Relaxed structures from a DFT study of gaseous W(O)H2; name: dihydridooxotungsten

They can include metastable forms and fragments. An ion may have rearranged or come apart. Learned potentials proposed many of the starting structures.

The neutral form of W(O)H2 (2 H, 1 O and 1 W atoms, triplet), relaxed in ωB97X-D3(BJ):
4
pbc="F F F"
W 0.005 0.002 0.026
O -0.32 -0.109 -1.611
H 1.258 1.134 0.5
H -0.943 -1.027 1.085

The cation of W(O)H2 (2 H, 1 O and 1 W atoms, charge +1, doublet), relaxed in ωB97X-D3(BJ):
4
pbc="F F F"
W 0.417 -0.422 -0.017
O -0.369 0.029 -1.372
H 0.892 1.11 0.469
H -0.94 -0.717 0.92

The anion of W(O)H2 (2 H, 1 O and 1 W atoms, charge -1, doublet), relaxed in ωB97X-D3(BJ):
4
pbc="F F F"
W 0.005 0.012 0.068
O -0.282 -0.125 -1.598
H 1.264 1.203 0.477
H -0.987 -1.09 1.053
